Relaxed crystal structures

HfTiSbSe6 (P312), relaxed in r2SCAN+rVV10:
{"group": "P312", "cell": {"a": 6.686, "c": 5.743}, "sites": [["Hf", "1a", 0, 0, 0], ["Ti", "1c", "1/3", "2/3", 0], ["Sb", "1f", "2/3", "1/3", 0.5], ["Se", "6l", 0.0371, 0.343, 0.2564]]}

HfTiSbSe6 (C2/m), relaxed in r2SCAN+rVV10:
{"group": "C2/m", "cell": {"a": 14.492, "b": 3.784, "c": 17.302, "beta": 104.31}, "sites": [["Ti", "4i", 0.2196, 0, 0.0781], ["Hf", "4i", 0.6694, 0, 0.2459], ["Sb", "4i", 0.1017, 0, 0.4133], ["Se", "4i", 0.841, 0, 0.0706], ["Se", "4i", 0.6004, 0, 0.0886], ["Se", "4i", 0.2926, 0, 0.2309], ["Se", "4i", 0.0374, 0, 0.2573], ["Se", "4i", 0.7383, 0, 0.3992], ["Se", "4i", 0.4603, 0, 0.4305]]}

HfTiSbSe6 (C2/m), relaxed in r2SCAN+rVV10:
{"group": "C2/m", "cell": {"a": 13.663, "b": 3.76, "c": 19.518, "beta": 116.1}, "sites": [["Ti", "4i", 0.2518, 0, 0.0781], ["Hf", "4i", 0.7333, 0, 0.2345], ["Sb", "4i", 0.267, 0, 0.4122], ["Se", "4i", 0.6297, 0, 0.9892], ["Se", "4i", 0.868, 0, 0.1678], ["Se", "4i", 0.1156, 0, 0.1391], ["Se", "4i", 0.3718, 0, 0.3292], ["Se", "4i", 0.6206, 0, 0.3126], ["Se", "4i", 0.9219, 0, 0.5123]]}

HfTiSbSe6 (P21/m), relaxed in r2SCAN+rVV10:
{"group": "P2_1/m", "cell": {"a": 12.455, "b": 3.717, "c": 39.94, "beta": 99.9}, "sites": [["Hf", "2e", 0.1137, 0.25, 0.0344], ["Hf", "2e", 0.6115, 0.25, 0.0346], ["Se", "2e", 0.8916, 0.25, 0.0144], ["Se", "2e", 0.3904, 0.25, 0.0145], ["Se", "2e", 0.063, 0.75, 0.0791], ["Se", "2e", 0.2478, 0.75, 0.0706], ["Se", "2e", 0.5648, 0.75, 0.0799], ["Se", "2e", 0.7465, 0.75, 0.0699], ["Sb", "2e", 0.1388, 0.25, 0.2275], ["Sb", "2e", 0.3037, 0.75, 0.1617], ["Sb", "2e", 0.9062, 0.75, 0.1542], ["Sb", "2e", 0.5472, 0.25, 0.2287], ["Se", "2e", 0.3213, 0.75, 0.2268], ["Se", "2e", 0.1231, 0.25, 0.162], ["Se", "2e", 0.9703, 0.75, 0.2208], ["Se", "2e", 0.4693, 0.25, 0.1626], ["Se", "2e", 0.7623, 0.25, 0.1566], ["Se", "2e", 0.6868, 0.75, 0.222], ["Ti", "2e", 0.0322, 0.25, 0.3433], ["Ti", "2e", 0.2853, 0.75, 0.3454], ["Ti", "2e", 0.5348, 0.25, 0.3457], ["Ti", "2e", 0.7853, 0.75, 0.3439], ["Se", "2e", 0.0981, 0.75, 0.3062], ["Se", "2e", 0.3469, 0.25, 0.3074], ["Se", "2e", 0.594, 0.75, 0.3077], ["Se", "2e", 0.8449, 0.25, 0.3056], ["Se", "2e", -0.027, 0.75, 0.381], ["Se", "2e", 0.2204, 0.25, 0.3817], ["Se", "2e", 0.4725, 0.75, 0.3829], ["Se", "2e", 0.7245, 0.25, 0.3816], ["Hf", "2e", 0.125, 0.25, 0.5001], ["Hf", "2e", 0.375, 0.75, 0.5001], ["Se", "2e", 0.1845, 0.75, 0.4594], ["Se", "2e", 0.4342, 0.25, 0.4594], ["Se", "2e", 0.6845, 0.75, 0.4593], ["Se", "2e", 0.9346, 0.25, 0.4593]]}

HfTiSbSe6 (P-1), relaxed in r2SCAN+rVV10:
{"group": "P-1", "cell": {"a": 7.262, "b": 7.27, "c": 30.216, "alpha": 88.55, "beta": 92.87, "gamma": 119.78}, "sites": [["Se", "2i", 0.1419, 0.0231, 0.0297], ["Se", "2i", 0.4066, 0.6502, 0.0295], ["Se", "2i", 0.7851, 0.3185, 0.0354], ["Sb", "2i", 0.4288, -0.0184, 0.0935], ["Sb", "2i", 0.7851, 0.6693, 0.0889], ["Sb", "2i", 0.1385, 0.3225, 0.0797], ["Se", "2i", 0.7286, -0.0514, 0.1391], ["Se", "2i", 0.0955, 0.7008, 0.1416], ["Se", "2i", 0.4774, 0.342, 0.136], ["Hf", "2i", -0.0433, 0.0013, 0.2947], ["Ti", "2i", 0.4659, 0.0007, 0.2948], ["Ti", "2i", -0.0433, 0.5104, 0.2951], ["Ti", "2i", 0.4487, 0.4915, 0.295], ["Se", "2i", 0.2877, 0.1749, 0.2443], ["Se", "2i", 0.7722, 0.1719, 0.2442], ["Se", "2i", 0.2823, 0.6684, 0.246], ["Se", "2i", 0.7784, 0.6586, 0.2439], ["Se", "2i", 0.1417, 0.3429, 0.3455], ["Se", "2i", 0.6345, 0.3347, 0.3442], ["Se", "2i", 0.1357, 0.8271, 0.3455], ["Se", "2i", 0.6251, 0.833, 0.3455], ["Se", "2i", 0.3222, 0.1671, 0.4467], ["Se", "2i", 0.8222, 0.1671, 0.4467], ["Se", "2i", 0.3222, 0.6671, 0.4469], ["Se", "2i", 0.8222, 0.667, 0.4467], ["Hf", "1b", 0, 0, 0.5], ["Hf", "1f", 0.5, 0, 0.5], ["Hf", "1g", 0, 0.5, 0.5], ["Hf", "1h", 0.5, 0.5, 0.5]]}

TiSbSe3 (Pnma), relaxed in r2SCAN+rVV10:
{"group": "Pnma", "cell": {"a": 9.087, "b": 3.777, "c": 14.263}, "sites": [["Ti", "4c", 0.1309, 0.25, 0.0408], ["Sb", "4c", 0.032, 0.25, 0.6497], ["Se", "4c", 0.1748, 0.25, 0.4878], ["Se", "4c", 0.2823, 0.25, 0.2035], ["Se", "4c", 1.0146, 0.25, 0.8812]]}

HfTiSbSe6 (C2/m), relaxed in r2SCAN+rVV10:
{"group": "C2/m", "cell": {"a": 14.372, "b": 3.787, "c": 34.751, "beta": 105.01}, "sites": [["Hf", "4i", 0.2223, 0, 0.0424], ["Hf", "4i", 0.6666, 0, 0.1273], ["Ti", "4i", 0.1191, 0, 0.2112], ["Ti", "4i", 0.2295, 0, 0.5408], ["Sb", "4i", 0.5477, 0, 0.2912], ["Sb", "4i", 0.6607, 0, 0.6218], ["Se", "4i", 0.8495, 0, 0.0365], ["Se", "4i", 0.595, 0, 0.0484], ["Se", "4i", 0.2944, 0, 0.1212], ["Se", "4i", 0.0422, 0, 0.1348], ["Se", "4i", 0.738, 0, 0.2057], ["Se", "4i", 0.4899, 0, 0.2142], ["Se", "4i", 0.1847, 0, 0.284], ["Se", "4i", 0.9063, 0, 0.2994], ["Se", "4i", 0.8458, 0, 0.5345], ["Se", "4i", 0.6004, 0, 0.5449], ["Se", "4i", 0.2967, 0, 0.614], ["Se", "4i", 0.0191, 0, 0.6302]]}

HfTiSbSe6 (C2/m), relaxed in r2SCAN+rVV10:
{"group": "C2/m", "cell": {"a": 14.148, "b": 3.774, "c": 35.29, "beta": 103.3}, "sites": [["Hf", "4i", 0.2196, 0, 0.0417], ["Hf", "4i", 0.6603, 0, 0.1253], ["Ti", "4i", 0.1012, 0, 0.206], ["Ti", "4i", 0.551, 0, 0.2859], ["Sb", "4i", 0.971, 0, 0.3644], ["Sb", "4i", 0.2476, 0, 0.5478], ["Se", "4i", 0.8491, 0, 0.0353], ["Se", "4i", 0.5904, 0, 0.0481], ["Se", "4i", 0.2896, 0, 0.1186], ["Se", "4i", 0.0319, 0, 0.1321], ["Se", "4i", 0.7258, 0, 0.2013], ["Se", "4i", 0.4809, 0, 0.2122], ["Se", "4i", 0.1697, 0, 0.2793], ["Se", "4i", 0.9198, 0, 0.2893], ["Se", "4i", 0.6129, 0, 0.3574], ["Se", "4i", 0.3258, 0, 0.3675], ["Se", "4i", 0.8684, 0, 0.5206], ["Se", "4i", 0.6095, 0, 0.5636]]}

HfTiSbSe6 (P21/m), relaxed in r2SCAN+rVV10:
{"group": "P2_1/m", "cell": {"a": 25.006, "b": 3.722, "c": 19.98, "beta": 93.83}, "sites": [["Ti", "2e", 0.0323, 0.25, 0.0675], ["Ti", "2e", 0.1059, 0.75, 0.1979], ["Ti", "2e", 0.1833, 0.25, 0.3192], ["Ti", "2e", 0.2724, 0.75, 0.4327], ["Hf", "2e", 0.3647, 0.25, 0.5523], ["Hf", "2e", 0.4657, 0.75, 0.6655], ["Hf", "2e", 0.5685, 0.25, 0.804], ["Hf", "2e", 0.4447, 0.75, 0.925], ["Sb", "2e", 0.0841, 0.75, 0.7328], ["Sb", "2e", 0.2269, 0.25, 0.7717], ["Sb", "2e", 0.1109, 0.25, 0.5574], ["Sb", "2e", 0.1866, 0.75, 0.9531], ["Se", "2e", 0.9608, 0.75, 0.0601], ["Se", "2e", 0.1036, 0.75, 0.0711], ["Se", "2e", 0.0332, 0.25, 0.1955], ["Se", "2e", 0.1769, 0.25, 0.1928], ["Se", "2e", 0.1132, 0.75, 0.3251], ["Se", "2e", 0.255, 0.75, 0.3087], ["Se", "2e", 0.2022, 0.25, 0.4463], ["Se", "2e", 0.3429, 0.25, 0.4204], ["Se", "2e", 0.2901, 0.75, 0.5641], ["Se", "2e", 0.4394, 0.75, 0.5349], ["Se", "2e", 0.3896, 0.25, 0.6841], ["Se", "2e", 0.5388, 0.25, 0.6592], ["Se", "2e", 0.4894, 0.75, 0.7986], ["Se", "2e", 0.6318, 0.75, 0.8705], ["Se", "2e", 0.6331, 0.75, 0.7522], ["Se", "2e", 0.5241, 0.25, 0.9355], ["Se", "2e", 0.3846, 0.25, 0.8537], ["Se", "2e", 0.3769, 0.25, 0.9706], ["Se", "2e", 0.1363, 0.25, 0.8272], ["Se", "2e", 0.1736, 0.75, 0.6744], ["Se", "2e", 0.0356, 0.25, 0.6457], ["Se", "2e", 0.2628, 0.75, 0.8663], ["Se", "2e", 0.0627, 0.75, 0.486], ["Se", "2e", 0.2337, 0.25, 0.0259]]}

HfTiSbSe6 (P2/m), relaxed in r2SCAN+rVV10:
{"group": "P2/m", "cell": {"a": 6.559, "b": 3.718, "c": 18.457, "beta": 90.55}, "sites": [["Hf", "1a", 0, 0, 0], ["Hf", "1e", 0.5, 0.5, 0], ["Ti", "2m", 0.0029, 0, 0.3347], ["Sb", "2n", 0.4984, 0.5, 0.6654], ["Se", "2m", 0.3096, 0, 0.7497], ["Se", "2m", 0.3139, 0, 0.4193], ["Se", "2m", 0.334, 0, 0.0845], ["Se", "2n", 0.15, 0.5, 0.5845], ["Se", "2n", 0.1547, 0.5, 0.2536], ["Se", "2n", 0.1656, 0.5, 0.9155]]}
